Relaxed crystal structures

Zr3SnO7 (P21/m), relaxed in r2SCAN:
{"group": "P2_1/m", "cell": {"a": 7.002, "b": 3.992, "c": 11.624, "beta": 96.67}, "sites": [["Sn", "2e", -0.0151, 0.25, 0.1224], ["Zr", "2e", 0.2371, 0.25, 0.6607], ["Zr", "2e", 0.5503, 0.25, 0.8928], ["Zr", "2e", 0.6879, 0.25, 0.5658], ["O", "2e", 0.2517, 0.25, 0.8344], ["O", "2e", 0.3608, 0.25, 0.4864], ["O", "2e", 0.4618, 0.25, 0.0679], ["O", "2e", 0.556, 0.25, 0.7155], ["O", "2e", 0.7474, 0.25, 0.3869], ["O", "2e", 0.8543, 0.25, 0.9514], ["O", "2e", 0.951, 0.25, 0.6338]]}

PbZr3O7 (P21/m), relaxed in r2SCAN:
{"group": "P2_1/m", "cell": {"a": 7.059, "b": 4.005, "c": 11.647, "beta": 97.64}, "sites": [["Pb", "2e", -0.0164, 0.25, 0.1295], ["Zr", "2e", 0.2376, 0.25, 0.6571], ["Zr", "2e", 0.5502, 0.25, 0.8939], ["Zr", "2e", 0.6875, 0.25, 0.5682], ["O", "2e", 0.2516, 0.25, 0.8288], ["O", "2e", 0.3609, 0.25, 0.4838], ["O", "2e", 0.4706, 0.25, 0.0689], ["O", "2e", 0.5525, 0.25, 0.7137], ["O", "2e", 0.7545, 0.25, 0.3913], ["O", "2e", 0.8438, 0.25, 0.9425], ["O", "2e", 0.9491, 0.25, 0.6408]]}

Ti3SnO7 (P21/m), relaxed in r2SCAN:
{"group": "P2_1/m", "cell": {"a": 6.561, "b": 3.779, "c": 10.747, "beta": 97.93}, "sites": [["Sn", "2e", 0.0006, 0.25, 0.1386], ["Ti", "2e", 0.2497, 0.25, 0.656], ["Ti", "2e", 0.5486, 0.25, 0.8952], ["Ti", "2e", 0.6942, 0.25, 0.5649], ["O", "2e", 0.2484, 0.25, 0.8272], ["O", "2e", 0.3566, 0.25, 0.4806], ["O", "2e", 0.4686, 0.25, 0.0728], ["O", "2e", 0.5687, 0.25, 0.7169], ["O", "2e", 0.7397, 0.25, 0.3818], ["O", "2e", 0.8422, 0.25, 0.9505], ["O", "2e", 0.958, 0.25, 0.6236]]}

Ti3GeO7 (P21/m), relaxed in r2SCAN:
{"group": "P2_1/m", "cell": {"a": 6.529, "b": 3.741, "c": 10.681, "beta": 96.96}, "sites": [["Ge", "2e", -0.0127, 0.25, 0.119], ["Ti", "2e", 0.2415, 0.25, 0.6602], ["Ti", "2e", 0.5456, 0.25, 0.8921], ["Ti", "2e", 0.693, 0.25, 0.564], ["O", "2e", 0.2484, 0.25, 0.8329], ["O", "2e", 0.3567, 0.25, 0.4825], ["O", "2e", 0.4614, 0.25, 0.0729], ["O", "2e", 0.5672, 0.25, 0.7176], ["O", "2e", 0.743, 0.25, 0.3803], ["O", "2e", 0.8524, 0.25, 0.9549], ["O", "2e", 0.9544, 0.25, 0.6271]]}

Ti3SnO7 (P21), relaxed in r2SCAN:
{"group": "P2_1", "cell": {"a": 6.572, "b": 3.8, "c": 10.732, "beta": 98.12}, "sites": [["Sn", "2a", -0.0038, 0.31, 0.1408], ["Ti", "2a", 0.2517, 0.2356, 0.6546], ["Ti", "2a", 0.5506, 0.232, 0.897], ["Ti", "2a", 0.6949, 0.2306, 0.5655], ["O", "2a", 0.2486, 0.2025, 0.8264], ["O", "2a", 0.3558, 0.2295, 0.48], ["O", "2a", 0.4705, 0.2197, 0.0727], ["O", "2a", 0.5676, 0.2317, 0.7164], ["O", "2a", 0.7396, 0.2288, 0.3826], ["O", "2a", 0.8389, 0.2181, 0.9522], ["O", "2a", 0.9589, 0.2264, 0.6242]]}

Zr3SnO7 (P21), relaxed in r2SCAN:
{"group": "P2_1", "cell": {"a": 7.024, "b": 4.027, "c": 11.565, "beta": 97.19}, "sites": [["Sn", "2a", -0.0177, 0.34, 0.1262], ["Zr", "2a", 0.239, 0.2249, 0.6582], ["Zr", "2a", 0.5545, 0.2047, 0.8957], ["Zr", "2a", 0.6882, 0.2251, 0.5671], ["O", "2a", 0.2508, 0.1721, 0.8333], ["O", "2a", 0.3602, 0.2245, 0.4849], ["O", "2a", 0.4655, 0.2014, 0.0683], ["O", "2a", 0.5538, 0.2264, 0.7159], ["O", "2a", 0.7467, 0.2244, 0.3885], ["O", "2a", 0.8493, 0.2052, 0.9559], ["O", "2a", 0.9529, 0.2212, 0.6338]]}
